Relaxed surfaces of InAlBi2 (I-42d)

Miller indices refer to the conventional cell with roughly a = 6.6 Å, c = 13.3 Å. A slab's termination, or an adsorbate's site, needn't be the most stable one. Unless it was free, the lattice is the bulk crystal's, which may come from another functional.

A (110) slab with Bi6In2 beyond the crystal's formula (4 Al, 14 Bi and 6 In atoms), relaxed in r2SCAN+rVV10:
24
Lattice="7.9808 0 0 -2.6414 7.531 0 0 0 26.1896" pbc="T T F"
Bi 2.62 6.783 6.909
Bi -0.233 2.878 7.041
Bi -2.405 7.405 7.108
In 2.313 4.052 7.821
Al -1.235 3.69 9.476
In 1.452 7.446 9.491
Bi 4.12 2.831 9.741
Bi -1.29 6.454 9.729
Bi 0.096 2.894 11.764
Al 2.728 3.7 11.968
Bi 2.634 6.459 11.981
In 7.963 0.012 12.064
In 6.643 3.777 14.125
Bi 3.955 2.693 14.208
Al 1.407 7.465 14.221
Bi -1.225 6.659 14.425
Bi 2.799 6.596 16.449
Bi 0.03 2.688 16.461
In 2.773 3.68 16.699
Al -2.555 7.455 16.713
In 3.634 0.287 18.369
Bi -1.084 3.639 19.081
Bi -1.554 6.643 19.148
Bi 3.941 3.017 19.281

A (110) slab with Bi4In4 beyond the crystal's formula (4 Al, 12 Bi and 8 In atoms), relaxed in r2SCAN+rVV10:
24
Lattice="7.9808 0 0 -2.6414 7.531 0 0 0 26.1896" pbc="T T F"
Bi 2.551 6.679 6.846
Bi -0.164 2.95 6.988
In 7.666 0.204 7.861
In 2.372 4.002 7.896
Al -1.176 3.671 9.438
In 1.478 7.442 9.449
Bi -1.227 6.412 9.737
Bi 4.193 2.813 9.803
Bi 0.164 2.824 11.716
Bi 2.698 6.447 11.937
Al 2.772 3.685 12.019
In -2.564 7.472 12.106
In -1.244 3.706 14.084
Al 1.451 7.451 14.171
Bi 4.019 2.681 14.252
Bi -1.157 6.59 14.474
Bi 2.872 6.578 16.387
Bi 0.093 2.646 16.452
In 2.799 3.677 16.741
Al -2.496 7.437 16.752
In 3.693 0.236 18.293
In 6.345 3.969 18.328
Bi -1.485 6.715 19.201
Bi 3.872 2.913 19.344

A (110) slab with Bi4In4 beyond the crystal's formula (8 Al, 20 Bi and 12 In atoms), relaxed in r2SCAN+rVV10:
40
Lattice="9.2318 0 0 0 13.0211 0 0 0 23.8816" pbc="T T F"
Bi 6.917 1.835 6.88
Bi 2.418 8.206 6.935
Bi 2.312 1.874 7.058
Bi 6.798 8.244 7.1
In 9.205 0.381 7.81
In 4.644 0.381 7.862
In 0.016 6.871 7.862
Al 4.578 6.86 7.917
Al 2.314 3.061 9.541
In 6.922 3.06 9.539
In 2.335 9.548 9.535
Al 6.906 9.545 9.528
Bi 4.522 4.717 9.579
Bi 9.141 11.158 9.588
Bi 4.717 11.222 9.742
Bi 0.096 4.696 9.751
Bi 2.4 1.508 11.849
Bi 7.022 8.028 11.847
Al 0 6.359 11.941
In 4.616 6.399 11.941
In 0 12.864 11.941
Al 4.616 12.875 11.941
Bi 6.832 1.508 12.033
Bi 2.21 8.028 12.035
Bi 9.136 4.696 14.131
Bi 4.515 11.222 14.14
In 2.31 3.06 14.343
Al 6.918 3.061 14.341
Bi 4.71 4.717 14.303
In 6.897 9.548 14.346
Bi 0.091 11.158 14.293
Al 2.326 9.545 14.354
In 4.588 0.381 16.019
Al 4.654 6.86 15.965
In 9.216 6.871 16.02
In 0.027 0.381 16.072
Bi 6.92 1.874 16.823
Bi 2.433 8.244 16.782
Bi 6.814 8.206 16.946
Bi 2.315 1.835 17.001

A (110) slab (6 Al, 12 Bi and 6 In atoms), relaxed in r2SCAN+rVV10:
24
Lattice="7.9808 0 0 -2.6414 7.531 0 0 0 26.1896" pbc="T T F"
Bi 2.676 6.723 6.908
Bi -0.16 2.808 7.084
Al 7.646 0.2 7.926
In 2.366 4.013 7.903
Al -1.191 3.669 9.491
In 1.477 7.455 9.47
Bi -1.26 6.437 9.599
Bi 4.178 2.819 9.815
Bi 0.144 2.853 11.782
Bi 2.693 6.456 11.944
Al 2.76 3.698 12.022
In -2.56 7.48 12.009
Bi 4.014 2.691 14.246
In -1.239 3.715 14.18
Al 1.439 7.463 14.168
Bi -1.177 6.619 14.408
Bi 2.857 6.584 16.375
Bi 0.061 2.671 16.59
In 2.797 3.69 16.72
Al -2.512 7.434 16.698
In 3.687 0.247 18.287
Al 6.325 3.966 18.264
Bi -1.481 6.573 19.106
Bi 3.996 2.958 19.282

A (110) slab with Al2Bi6 beyond the crystal's formula (10 Al, 22 Bi and 8 In atoms), relaxed in r2SCAN+rVV10:
40
Lattice="9.2318 0 0 0 13.0211 0 0 0 23.8816" pbc="T T F"
Bi 6.896 1.606 7
Bi 2.438 8.335 6.964
Bi 6.788 8.355 7.114
Bi 2.266 1.671 7.151
Bi 4.568 12.651 7.195
Al 9.179 0.377 7.907
Al 4.58 6.947 7.925
In 0.026 7.004 7.887
Al 2.301 3.1 9.512
In 6.92 3.079 9.513
Bi 4.523 4.747 9.529
In 2.362 9.623 9.593
Al 6.892 9.621 9.561
Bi 9.147 11.232 9.552
Bi 0.085 4.748 9.692
Bi 4.721 11.323 9.874
Bi 2.341 1.62 11.842
Bi 7.024 8.038 11.836
Al 4.616 0.106 11.941
Al 0 6.354 11.941
In 4.616 6.389 11.941
In 0 12.896 11.941
Bi 6.89 1.62 12.039
Bi 2.208 8.038 12.046
Bi 4.511 11.323 14.007
Bi 9.147 4.748 14.189
Al 2.34 9.621 14.32
In 6.87 9.623 14.288
Bi 0.085 11.232 14.33
In 2.312 3.079 14.369
Al 6.931 3.1 14.37
Bi 4.708 4.747 14.352
Al 0.053 0.377 15.974
Al 4.652 6.947 15.956
In 9.206 7.004 15.995
Bi 6.966 1.671 16.73
Bi 4.664 12.651 16.686
Bi 2.443 8.355 16.767
Bi 2.336 1.606 16.882
Bi 6.794 8.335 16.918

A (110) slab with In2 beyond the crystal's formula (10 Al, 20 Bi and 12 In atoms), relaxed in r2SCAN+rVV10:
42
Lattice="9.2318 0 0 0 13.0211 0 0 0 28.3077" pbc="T T F"
In 9.135 1.645 8.819
Bi 4.502 11.421 9.132
Bi 4.723 4.893 9.199
Bi 9.103 5.106 9.239
Bi 0.098 11.344 9.368
In 2.259 3.428 9.76
Al 6.979 3.476 9.889
In 6.835 10.017 10.114
Al 2.39 10.045 10.163
Bi 7.041 1.42 11.733
Al 4.615 6.179 11.652
In 4.592 12.809 11.713
Bi 2.422 7.881 11.79
Al 0.014 12.727 11.786
Bi 2.182 1.43 11.928
In 0.003 6.246 11.878
Bi 6.803 7.852 12.001
Bi 4.515 4.681 13.974
Bi 9.126 11.239 14.1
Al 2.308 3.045 14.154
In 6.924 3.057 14.154
In 2.308 9.591 14.154
Al 6.924 9.562 14.154
Bi 4.722 11.239 14.208
Bi 0.101 4.681 14.333
Bi 7.045 7.852 16.307
Bi 2.434 1.43 16.38
In 4.613 6.246 16.43
Bi 2.194 7.881 16.517
Al 4.602 12.727 16.522
Bi 6.806 1.42 16.575
In 0.024 12.809 16.595
Al 0.001 6.179 16.656
Al 2.226 10.045 18.145
In 7.012 10.017 18.193
Al 6.869 3.476 18.419
In 2.357 3.428 18.548
Bi 4.518 11.344 18.939
Bi 9.124 4.893 19.109
Bi 4.744 5.106 19.069
Bi 0.114 11.421 19.175
In 4.713 1.645 19.489

A (110) slab with Al2Bi6 beyond the crystal's formula (6 Al, 14 Bi and 4 In atoms), relaxed in r2SCAN+rVV10:
24
Lattice="7.9808 0 0 -2.6414 7.531 0 0 0 26.1896" pbc="T T F"
Bi 2.616 6.642 6.985
Bi -0.134 2.866 7.143
Bi 2.851 3.601 7.205
Al 7.594 0.222 7.902
Al -1.248 3.709 9.523
Bi -1.272 6.477 9.548
In 1.471 7.497 9.521
Bi 4.098 2.88 9.839
Bi 0.069 2.878 11.805
Al 2.649 3.794 12.001
Bi 2.651 6.539 12.008
In -2.578 7.5 11.955
Al 3.969 0.028 14.189
Bi 3.971 2.773 14.182
In -1.258 3.735 14.234
Bi -1.252 6.644 14.384
Bi 2.777 6.645 16.35
Bi 0.048 2.711 16.641
In 2.791 3.732 16.669
Al -2.569 7.475 16.666
Al 6.274 3.988 18.288
Bi -1.455 6.632 19.047
Bi 1.53 7.367 18.985
Bi 3.937 2.877 19.205

A (110) slab with Al4Bi4 beyond the crystal's formula (12 Al, 20 Bi and 8 In atoms), relaxed in r2SCAN+rVV10:
40
Lattice="9.2318 0 0 0 13.0211 0 0 0 23.8816" pbc="T T F"
Bi 6.919 1.609 7.015
Bi 2.418 8.255 6.957
Bi 6.801 8.29 7.119
Bi 2.309 1.638 7.16
Al 9.203 0.36 7.934
In 0.018 6.91 7.87
Al 4.579 6.902 7.924
Al 4.643 0.364 7.975
Al 2.315 3.059 9.527
Al 6.906 9.593 9.547
In 6.919 3.07 9.551
Bi 4.519 4.728 9.55
In 2.334 9.594 9.56
Bi 9.142 11.215 9.567
Bi 0.098 4.706 9.728
Bi 4.716 11.282 9.715
Bi 2.403 1.545 11.842
Bi 7.018 8.039 11.843
Al 0 6.361 11.941
In 4.616 6.39 11.941
In 0 12.907 11.941
Al 4.616 12.909 11.941
Bi 6.828 1.545 12.04
Bi 2.214 8.039 12.038
Bi 9.134 4.706 14.153
Bi 4.516 11.282 14.166
In 2.313 3.07 14.33
Bi 4.713 4.728 14.331
Al 2.326 9.593 14.335
In 6.898 9.594 14.322
Bi 0.09 11.215 14.314
Al 6.917 3.059 14.355
Al 0.029 0.36 15.947
Al 4.589 0.364 15.907
Al 4.653 6.902 15.957
In 9.214 6.91 16.011
Bi 6.923 1.638 16.721
Bi 2.431 8.29 16.762
Bi 2.313 1.609 16.866
Bi 6.814 8.255 16.925

A (110) slab with Bi2In6 beyond the crystal's formula (8 Al, 18 Bi and 14 In atoms), relaxed in r2SCAN+rVV10:
40
Lattice="9.2318 0 0 0 13.0211 0 0 0 30.6157" pbc="T T F"
In 2.223 10.921 9.176
Bi 2.103 8.006 9.681
In 2.272 0.507 10.441
In 4.883 7.69 10.516
Bi 9.095 4.86 11.313
Bi 4.6 4.787 11.667
Bi 9.185 11.251 11.67
Bi 4.254 11.372 11.691
In 6.69 9.581 11.84
In 2.1 3.105 11.983
Al 2.127 9.544 12.047
Al 6.965 3.537 12.354
In 9.124 6.168 13.948
Bi 6.894 1.356 14.012
Al 4.465 6.274 14.022
Al 9.135 12.7 14.037
Bi 2.234 7.881 14.213
In 4.396 12.824 14.189
Bi 6.732 7.872 14.256
Bi 2.018 1.453 14.398
Bi 4.326 4.672 16.258
Bi 9.023 11.17 16.333
In 6.723 3.043 16.402
Bi 9.154 4.681 16.51
Al 6.849 9.442 16.511
Bi 4.589 11.043 16.465
Al 2.129 3.01 16.675
In 2.155 9.431 16.695
Al 0.041 6.813 18.234
In 4.411 6.373 18.631
Al 4.455 12.734 18.607
In 9.004 12.823 18.791
Bi 6.56 1.572 18.884
Bi 6.915 8.054 18.929
Bi 2.281 1.433 18.952
Bi 2.162 8.107 19.333
In 7.207 10.927 20.107
In 4.648 3.764 20.163
Bi 4.449 11.27 21.012
In 4.541 1.171 21.453

A (102) slab with CO added as an adsorbate (8 Al, 16 Bi, 1 C, 8 In and 1 O atoms), relaxed in RPBE with the first 16 atoms held:
34
Lattice="6.724 0 0 0 18.973 0 0 0 21.7856" pbc="T T F"
Bi 5.054 2.551 5.715
Bi 5.173 7.117 5.745
Bi 4.971 11.677 5.826
Bi 4.853 16.598 5.802
In 6.372 0.04 6.684
Al 6.366 4.792 6.748
Al 6.38 9.442 6.75
In 6.378 14.178 6.69
In 3.568 2.384 8.319
In 3.527 7.128 8.257
Al 3.557 11.83 8.251
Al 3.59 16.579 8.309
Bi 1.822 9.591 8.485
Bi 2.011 14.208 8.515
Bi 1.705 4.749 8.616
Bi 1.887 18.855 8.647
Bi 5.248 16.688 10.636
Bi 5.067 11.818 10.667
Bi 5.377 2.369 10.771
Bi 5.205 6.986 10.773
Al 0.208 4.74 11.045
In 0.181 9.455 11.039
In 0.2 14.185 10.962
Al 0.224 18.966 10.973
Al 3.008 11.792 12.539
In 3.026 2.371 12.599
In 3.006 16.526 12.594
Al 3.146 7.117 12.676
Bi 1.616 4.864 13.47
Bi 1.486 18.938 13.482
Bi 1.808 9.477 13.552
Bi 1.682 14.024 13.569
C 4.311 7.065 14.355
O 4.926 7.047 15.33

A (110) slab with CO added as an adsorbate (4 Al, 8 Bi, 1 C, 4 In and 1 O atoms), relaxed in RPBE with the first 8 atoms held:
18
Lattice="8.209 0 0 -2.7014 7.7518 0 0 0 21.8031" pbc="T T F"
Bi -1.418 6.673 5.69
Bi 4.156 3.06 5.86
In 3.801 0.19 6.685
Al 6.602 4.106 6.755
Al 2.938 3.767 8.293
In -2.562 7.621 8.296
Bi 0.224 2.889 8.468
Bi 2.845 6.588 8.679
Bi 4.225 2.725 10.631
Bi -1.107 6.777 10.815
In -1.175 3.769 11.022
Al 1.604 7.648 11.02
In 2.478 4.058 12.639
Al 8.059 0.151 12.709
Bi 2.795 6.934 13.465
Bi -0.056 2.822 13.632
C -1.953 7.156 14.396
O -1.478 6.759 15.367

A (102) slab (10 Al, 20 Bi and 10 In atoms), relaxed in r2SCAN+rVV10:
40
Lattice="6.5279 0 0 0 18.4391 0 0 0 23.8691" pbc="T T F"
Bi 4.82 2.461 6.93
Bi 4.909 6.918 7.025
Bi 4.667 16.121 7.031
Bi 4.752 11.364 7.134
In 6.142 0.044 7.84
Al 6.147 4.646 7.898
In 6.155 13.786 7.903
Al 6.155 9.166 7.962
In 3.473 2.317 9.528
Al 3.46 16.128 9.509
In 3.455 6.905 9.565
Bi 1.787 9.296 9.591
Al 3.441 11.505 9.553
Bi 1.936 13.822 9.624
Bi 1.668 4.606 9.683
Bi 1.822 18.35 9.695
Bi 4.997 16.242 11.819
Al 0.155 -0.002 11.889
Bi 5.144 2.293 11.935
Bi 4.856 11.512 11.935
In 0.109 13.83 11.899
Al 0.155 4.587 11.98
Bi 4.997 6.782 12.05
In 0.109 9.194 11.97
Bi 1.822 4.675 14.174
Bi 1.936 9.202 14.245
Bi 1.668 18.419 14.186
In 3.473 2.268 14.342
Al 3.441 11.519 14.316
Bi 1.787 13.728 14.278
In 3.455 16.12 14.304
Al 3.46 6.896 14.36
Al 6.155 13.858 15.907
In 6.142 4.542 16.029
In 6.155 9.238 15.966
Al 6.147 18.378 15.971
Bi 4.752 11.66 16.735
Bi 4.667 6.903 16.838
Bi 4.909 16.106 16.844
Bi 4.82 2.124 16.939

A (101) slab (12 Al, 24 Bi and 12 In atoms), relaxed in r2SCAN+rVV10:
48
Lattice="6.5279 0 0 0 14.5657 0 0 0 31.9668" pbc="T T F"
Bi 5.482 13.096 7.509
Bi 1.292 0.368 8.51
Bi 4.823 7.932 8.472
In 6.204 10.517 8.656
In 1.78 3.546 8.958
Al 3.402 13.277 9.407
Al 6.218 5.987 9.847
Bi 4.936 3.519 9.883
Bi 2.074 10.95 10.197
Al 0.057 1.386 10.826
Al 3.465 8.644 10.779
Bi 1.801 6.54 11.493
Bi 4.869 13.97 11.633
In 3.459 4.248 12.319
In 0.117 11.731 12.269
Bi 1.56 2.155 13.039
Bi 4.9 9.474 12.991
In 0.123 7.294 13.762
In 3.281 14.558 13.953
Bi 5.002 5.057 14.643
Bi 1.657 12.278 14.679
Al 0.089 2.923 15.237
Al 3.359 10.176 15.175
Bi 1.898 7.971 15.939
Bi 5.162 0.728 16.028
Al 3.353 5.776 16.73
Al 0.095 13.089 16.792
Bi 1.738 3.642 17.324
Bi 4.921 10.987 17.288
In 0.017 8.707 18.014
In 3.387 1.405 18.205
Bi 4.823 6.544 18.928
Bi 1.636 13.791 18.976
In 0.195 4.451 19.648
In 3.381 11.534 19.697
Bi 1.605 9.294 20.333
Bi 5.065 2.159 20.474
Al 3.321 7.313 21.141
Al 0.201 0.055 21.188
Bi 5.338 12.315 21.769
Al 2.954 2.712 22.119
Bi 1.672 5.181 22.084
Al 0.138 9.988 22.56
In 5.044 5.153 23.009
In 2.94 12.747 23.311
Bi 1.559 0.767 23.495
Bi 4.556 8.331 23.457
Bi 2.218 10.169 24.457

A (116) slab (12 Al, 24 Bi and 12 In atoms), relaxed in r2SCAN+rVV10 with the first 16 atoms held:
48
Lattice="9.2318 0 0 0 15.3018 0 0 0 24.8111" pbc="T T F"
In 0 6.947 11.158
Al 4.616 6.947 11.158
In 2.308 14.598 11.158
Al 6.924 14.598 11.158
Bi 2.213 2.163 11.609
Bi 0.095 9.814 11.609
Bi 7.019 1.992 11.689
Bi 4.521 9.643 11.689
Al 0 2.77 13.122
In 4.616 2.77 13.122
Al 2.308 10.421 13.122
In 6.924 10.421 13.122
Bi 4.711 5.637 13.572
Bi 6.829 13.288 13.572
Bi 9.137 5.465 13.653
Bi 2.403 13.116 13.653
Bi 0.112 3.178 7.367
Bi 2.196 10.829 7.367
Bi 4.556 3.024 7.472
Bi 6.984 10.674 7.472
In 1.035 0.558 8.036
In 1.273 8.209 8.036
Al 3.754 0.587 8.227
Al 7.786 8.238 8.227
In 6.994 3.248 9.043
In 4.546 10.899 9.043
Al 2.3 3.442 9.077
Al 0.008 11.093 9.077
Bi 2.426 6.138 9.744
Bi 6.803 6.184 9.705
Bi 4.737 13.835 9.705
Bi 9.113 13.789 9.744
Al 6.863 5.961 15.186
In 2.34 6.053 15.192
Al 4.677 13.611 15.186
In 9.199 13.704 15.192
Bi 4.601 1.076 15.559
Bi 0.191 1.423 15.578
Bi 6.939 8.727 15.559
Bi 2.117 9.074 15.578
In 6.899 2.544 16.517
Al 2.551 2.575 16.477
In 4.64 10.195 16.517
Al 8.988 10.226 16.477
Bi 6.173 5.033 17.727
Bi 5.366 12.684 17.727
Bi 3.107 4.888 17.782
Bi 8.432 12.539 17.782

A (211) slab (8 Al, 16 Bi and 8 In atoms), relaxed in r2SCAN+rVV10 with the first 13 atoms held:
32
Lattice="7.9808 0 0 -0.0283 12.2032 0 0 0 25.3813" pbc="T T F"
Bi 5.345 11.221 10.493
In 6.632 6.099 10.791
Bi 3.914 7.006 11.264
In 5.311 1.74 11.503
Bi 2.594 2.719 11.8
Al 3.962 9.584 12.215
Bi 1.354 10.42 12.454
Al 2.641 5.226 12.927
Bi 0.034 5.989 13.342
In 1.321 0.867 13.639
Bi 6.584 1.774 14.113
In 7.952 8.711 14.352
Bi 5.235 9.69 14.649
Bi 2.335 4.272 7.36
Bi 0.852 0.01 8.093
Al 4.421 2.875 8.324
In 3.648 0.271 8.552
Bi 7.579 7.997 8.757
In 2.059 6.58 9.065
Al 1.314 2.494 9.275
Bi 6.717 3.471 9.628
Al 0.027 10.412 10.022
Al 6.746 4.277 15.196
Bi 4.03 5.226 15.365
Al 5.538 12.188 15.862
Bi 2.912 0.692 16.13
In 3.347 8.009 16.061
In 2.155 3.413 16.656
Bi 0.801 8.666 17.208
Al 0.894 11.406 17.171
Bi 7.534 3.669 17.814
Bi 6.851 0.665 18.224
